Relaxed structures: I41/a ZrGeO4(001) on Pmc21 AlInN2(010) [wurtzite (10-10)]

3 cells of ZrGeO4(001) on 4 of AlInN2(010), with [110] along [100]; the film is strained by +4.0% and −4.5% in the plane and +0.1% along its normal. The learned potential PET-MAD placed the film on the substrate, for up to three pairs of terminations. DFT then relaxed up to 6 Å on each side of the interface, with the rest of the substrate held and the rest of the film rigid, and the same atoms of each slab alone.

The interface (32 Al, 21 Ge, 32 In, 64 N, 84 O and 21 Zr atoms), relaxed in r2SCAN+rVV10:
254
Lattice="-6.5761 0 0 -3.288 -10.7364 0 0 0 56" pbc="T T F"
N -6.576 -7.602 7.483
N -3.288 -7.602 7.483
N -6.577 -2.234 7.483
N -3.289 -2.234 7.483
In -6.578 -5.567 7.642
In -3.29 -5.567 7.642
In -6.578 -0.199 7.642
In -3.29 -0.199 7.642
Al -8.22 -8.075 8.267
Al -4.932 -8.075 8.267
Al -4.932 -2.707 8.267
Al -1.644 -2.707 8.267
N -8.222 -9.954 8.506
N -4.934 -9.954 8.506
N -4.934 -4.585 8.506
N -1.646 -4.585 8.506
N -8.221 -7.261 10.031
N -4.933 -7.261 10.031
N -4.933 -1.893 10.031
N -1.645 -1.893 10.031
Al -8.22 -5.391 10.246
Al -4.932 -5.391 10.246
Al -4.932 -0.023 10.246
Al -1.644 -0.023 10.246
N -6.577 -10.227 11.062
N -3.289 -10.227 11.062
In -6.577 -8.043 11.126
In -3.289 -8.043 11.126
N -6.577 -4.859 11.062
N -3.289 -4.859 11.062
In -6.577 -2.675 11.126
In -3.289 -2.675 11.126
N -6.576 -7.554 13.236
N -3.288 -7.554 13.236
In -6.576 -5.372 13.157
In -3.288 -5.372 13.157
N -6.576 -2.185 13.236
N -3.288 -2.185 13.236
In -6.576 -0.004 13.157
In -3.288 -0.004 13.157
Al -8.22 -8.063 14.1
Al -4.932 -8.063 14.1
Al -4.932 -2.695 14.1
Al -1.644 -2.695 14.1
N -8.22 -9.94 14.252
N -4.932 -9.94 14.252
N -4.932 -4.572 14.252
N -1.644 -4.572 14.252
N -8.22 -7.256 15.796
N -4.932 -7.256 15.796
N -4.932 -1.888 15.796
N -1.644 -1.888 15.796
Al -8.22 -5.379 15.948
Al -4.932 -5.379 15.948
Al -4.932 -0.011 15.948
Al -1.644 -0.011 15.948
N -6.576 -10.238 16.812
N -3.288 -10.238 16.812
N -6.576 -4.87 16.812
N -3.288 -4.87 16.812
In -6.576 -8.056 16.891
In -3.288 -8.056 16.891
In -6.576 -2.688 16.891
In -3.288 -2.688 16.891
In -6.576 -5.372 18.919
In -3.288 -5.372 18.919
In -6.576 -0.004 18.919
In -3.288 -0.004 18.919
N -6.576 -7.554 18.998
N -3.288 -7.554 18.998
N -6.576 -2.185 18.998
N -3.288 -2.185 18.998
Al -8.22 -8.063 19.862
Al -4.932 -8.063 19.862
Al -4.932 -2.695 19.862
Al -1.644 -2.695 19.862
N -8.22 -9.94 20.014
N -4.932 -9.94 20.014
N -4.932 -4.572 20.014
N -1.644 -4.572 20.014
N -8.22 -7.256 21.558
N -4.932 -7.256 21.558
N -4.932 -1.888 21.558
N -1.644 -1.888 21.558
Al -8.22 -5.379 21.71
Al -4.932 -5.379 21.71
Al -4.932 -0.011 21.71
Al -1.644 -0.011 21.71
N -6.576 -10.238 22.574
N -3.288 -10.238 22.574
N -6.576 -4.87 22.574
N -3.288 -4.87 22.574
In -6.576 -8.056 22.653
In -3.288 -8.056 22.653
In -6.576 -2.688 22.653
In -3.288 -2.688 22.653
In -6.572 -5.353 24.696
In -3.285 -5.365 24.696
In -6.568 -0.007 24.671
In -3.283 -0.009 24.666
N -6.572 -7.514 24.755
N -3.281 -7.525 24.766
N -6.572 -2.212 24.759
N -3.286 -2.21 24.754
Al -8.204 -8.052 25.61
Al -4.936 -8.051 25.605
Al -4.928 -2.715 25.614
Al -1.642 -2.717 25.609
N -8.213 -9.925 25.694
N -4.926 -9.924 25.684
N -4.924 -4.585 25.847
N -1.646 -4.588 25.845
N -4.934 -7.248 27.345
N -4.9 -1.895 27.292
N -1.67 -1.894 27.279
Al -8.182 -10.714 27.434
Al -4.953 -10.717 27.419
N -8.204 -7.253 27.36
Al -8.194 -5.391 27.541
Al -4.95 -5.389 27.542
N -3.284 -10.345 28.154
N -6.561 -10.246 28.165
In -3.287 -8.261 28.272
In -6.563 -8.194 28.379
In -3.279 -2.615 28.396
In -6.578 -2.388 28.401
N -3.28 -4.885 28.502
N -6.575 -4.795 28.51
O -3.339 -7.281 30.278
Ge -3.299 -5.442 30.273
O -6.466 -7.17 30.386
O -3.288 -2.224 30.374
O -6.743 -2.572 30.522
Zr -6.587 -4.907 30.561
O -3.171 -10.309 31.007
O -6.905 -9.959 30.994
O -1.876 -5.105 31.223
O -4.703 -4.937 31.173
Ge -6.675 -1.199 31.637
Ge -6.601 -8.392 31.654
Zr -3.421 -1.055 31.841
Zr -3.255 -8.546 31.896
O -5.154 -8.651 32.627
O -8.007 -7.966 32.629
O -5.271 -1.542 32.639
O -1.518 -0.903 32.636
O -3.463 -6.788 33.467
O -6.386 -6.232 33.495
O -6.867 -3.327 33.505
O -3.229 -2.769 33.478
O -6.863 -10.426 33.654
O -3.095 -9.808 33.654
Zr -4.987 -10.149 34.423
Zr -8.177 -6.589 34.402
Ge -4.934 -6.541 34.426
Ge -1.749 -2.999 34.418
Zr -5.083 -2.929 34.405
Ge -8.264 -10.131 34.642
O -4.715 -4.939 35.211
O -1.969 -4.598 35.213
O -8.001 -8.52 35.346
O -5.212 -8.129 35.268
O -1.471 -1.413 35.269
O -5.262 -1.001 35.346
O -6.358 -10.329 36.182
O -3.614 -9.94 36.18
O -3.07 -6.75 36.182
O -6.902 -6.361 36.18
O -6.358 -3.171 36.182
O -3.614 -2.782 36.18
Ge -3.343 -8.346 36.944
Ge -6.631 -4.767 36.944
Ge -3.343 -1.188 36.944
Zr -6.63 -8.345 37.092
Zr -3.342 -4.766 37.092
Zr -6.63 -1.188 37.092
O -8.509 -8.714 37.936
O -4.753 -7.983 37.937
O -5.221 -5.135 37.936
O -1.466 -4.404 37.937
O -1.933 -1.556 37.936
O -4.753 -0.825 37.937
O -3.577 -10.501 38.835
O -6.399 -9.772 38.835
O -6.865 -6.922 38.835
O -3.111 -6.193 38.835
O -3.577 -3.343 38.835
O -6.399 -2.614 38.835
Zr -8.275 -10.135 39.68
Zr -4.987 -6.556 39.68
Zr -1.699 -2.977 39.68
Ge -4.987 -10.136 39.828
Ge -8.275 -6.557 39.828
Ge -4.987 -2.978 39.828
O -4.715 -8.541 40.592
O -8.545 -8.151 40.591
O -8.003 -4.962 40.592
O -5.257 -4.572 40.591
O -4.715 -1.383 40.592
O -1.969 -0.993 40.591
O -9.647 -10.329 41.465
O -6.902 -9.94 41.463
O -6.358 -6.75 41.465
O -3.614 -6.361 41.463
O -3.07 -3.171 41.465
O -6.902 -2.782 41.463
Ge -6.631 -8.346 42.227
Ge -3.343 -4.767 42.227
Ge -6.631 -1.188 42.227
Zr -3.342 -8.345 42.375
Zr -6.63 -4.766 42.375
Zr -3.342 -1.188 42.375
O -5.221 -8.714 43.22
O -8.041 -7.983 43.22
O -1.933 -5.135 43.22
O -4.753 -4.404 43.22
O -5.221 -1.556 43.22
O -1.466 -0.825 43.22
O -6.851 -10.499 44.14
O -3.126 -9.771 44.141
O -3.563 -6.92 44.14
O -6.414 -6.192 44.141
O -6.851 -3.341 44.14
O -3.126 -2.614 44.141
Zr -4.988 -10.136 44.98
Zr -8.276 -6.557 44.98
Zr -4.988 -2.979 44.98
Ge -8.276 -10.137 45.113
Ge -4.988 -6.558 45.113
Ge -1.7 -2.979 45.113
O -7.985 -8.522 45.816
O -5.287 -8.17 45.813
O -4.697 -4.944 45.816
O -1.999 -4.592 45.813
O -1.409 -1.365 45.816
O -5.287 -1.013 45.813
O -6.447 -10.35 46.85
O -3.54 -9.921 46.851
O -3.159 -6.771 46.85
O -6.828 -6.343 46.851
O -6.447 -3.192 46.85
O -3.54 -2.764 46.851
Zr -6.637 -8.347 47.549
Zr -3.349 -4.768 47.549
Zr -6.637 -1.189 47.549
Ge -3.349 -8.346 47.724
Ge -6.637 -4.768 47.724
Ge -3.349 -1.189 47.724
O -8.382 -8.457 48.555
O -4.892 -8.235 48.556
O -5.094 -4.878 48.555
O -1.604 -4.656 48.556
O -1.806 -1.299 48.555
O -4.892 -1.077 48.556

The strained slab of I41/a ZrGeO4(001) alone (21 Ge, 84 O and 21 Zr atoms), relaxed in r2SCAN+rVV10:
126
Lattice="-6.5761 0 0 -3.288 -10.7364 0 0 0 30.72" pbc="T T F"
O -3.193 -10.271 6.537
O -6.756 -10.006 6.537
O -6.481 -6.692 6.537
O -3.468 -6.427 6.537
O -3.193 -3.114 6.537
O -6.756 -2.849 6.537
Ge -6.619 -8.349 7.203
Ge -3.33 -4.77 7.203
Ge -6.619 -1.192 7.203
Zr -3.33 -8.35 7.457
Zr -6.619 -4.771 7.457
Zr -3.33 -1.192 7.457
O -5.188 -8.646 8.221
O -8.049 -8.053 8.221
O -1.9 -5.067 8.221
O -4.761 -4.474 8.221
O -5.188 -1.488 8.221
O -1.473 -0.895 8.221
O -6.831 -10.5 9.209
O -3.119 -9.778 9.208
O -3.543 -6.921 9.209
O -6.407 -6.199 9.208
O -6.831 -3.342 9.209
O -3.119 -2.621 9.208
Zr -4.975 -10.139 10.021
Zr -8.263 -6.56 10.021
Zr -4.975 -2.981 10.021
Ge -8.263 -10.139 10.168
Ge -4.975 -6.56 10.168
Ge -1.687 -2.981 10.168
O -7.988 -8.541 10.924
O -5.249 -8.158 10.924
O -4.699 -4.962 10.924
O -1.961 -4.579 10.924
O -1.411 -1.383 10.924
O -5.249 -1 10.924
O -6.346 -10.333 11.811
O -3.601 -9.944 11.809
O -3.058 -6.754 11.811
O -6.889 -6.365 11.809
O -6.346 -3.175 11.811
O -3.601 -2.787 11.809
Ge -3.33 -8.35 12.573
Ge -6.618 -4.771 12.573
Ge -3.33 -1.192 12.573
Zr -6.618 -8.349 12.721
Zr -3.33 -4.771 12.721
Zr -6.618 -1.192 12.721
O -8.496 -8.718 13.565
O -4.741 -7.987 13.565
O -5.208 -5.139 13.565
O -1.453 -4.408 13.565
O -1.92 -1.56 13.565
O -4.741 -0.829 13.565
O -3.564 -10.505 14.464
O -6.386 -9.776 14.464
O -6.852 -6.926 14.464
O -3.098 -6.197 14.464
O -3.564 -3.347 14.464
O -6.386 -2.619 14.464
Zr -8.262 -10.139 15.309
Zr -4.974 -6.56 15.309
Zr -1.686 -2.981 15.309
Ge -4.975 -10.14 15.457
Ge -8.263 -6.561 15.457
Ge -4.975 -2.982 15.457
O -4.702 -8.545 16.22
O -8.532 -8.155 16.22
O -7.99 -4.966 16.22
O -5.244 -4.576 16.22
O -4.702 -1.387 16.22
O -1.956 -0.997 16.22
O -9.634 -10.333 17.094
O -6.889 -9.944 17.092
O -6.346 -6.754 17.094
O -3.601 -6.365 17.092
O -3.058 -3.175 17.094
O -6.889 -2.787 17.092
Ge -6.618 -8.35 17.856
Ge -3.33 -4.771 17.856
Ge -6.618 -1.192 17.856
Zr -3.33 -8.349 18.004
Zr -6.618 -4.771 18.004
Zr -3.33 -1.192 18.004
O -5.208 -8.718 18.848
O -8.029 -7.987 18.848
O -1.92 -5.139 18.848
O -4.741 -4.408 18.848
O -5.208 -1.56 18.848
O -1.453 -0.829 18.848
O -6.838 -10.503 19.768
O -3.113 -9.775 19.77
O -3.55 -6.924 19.768
O -6.401 -6.197 19.77
O -6.838 -3.346 19.768
O -3.113 -2.618 19.77
Zr -4.975 -10.14 20.608
Zr -8.263 -6.561 20.608
Zr -4.975 -2.983 20.608
Ge -8.263 -10.141 20.742
Ge -4.975 -6.562 20.742
Ge -1.687 -2.983 20.742
O -7.972 -8.526 21.444
O -5.274 -8.175 21.442
O -4.684 -4.948 21.444
O -1.986 -4.596 21.442
O -1.396 -1.369 21.444
O -5.274 -1.017 21.442
O -6.435 -10.354 22.479
O -3.527 -9.926 22.479
O -3.147 -6.775 22.479
O -6.816 -6.347 22.479
O -6.435 -3.196 22.479
O -3.527 -2.768 22.479
Zr -6.624 -8.351 23.177
Zr -3.336 -4.772 23.177
Zr -6.624 -1.194 23.177
Ge -3.336 -8.351 23.352
Ge -6.625 -4.772 23.352
Ge -3.336 -1.193 23.352
O -8.37 -8.461 24.184
O -4.879 -8.239 24.184
O -5.082 -4.882 24.184
O -1.591 -4.66 24.184
O -1.793 -1.303 24.184
O -4.879 -1.082 24.184
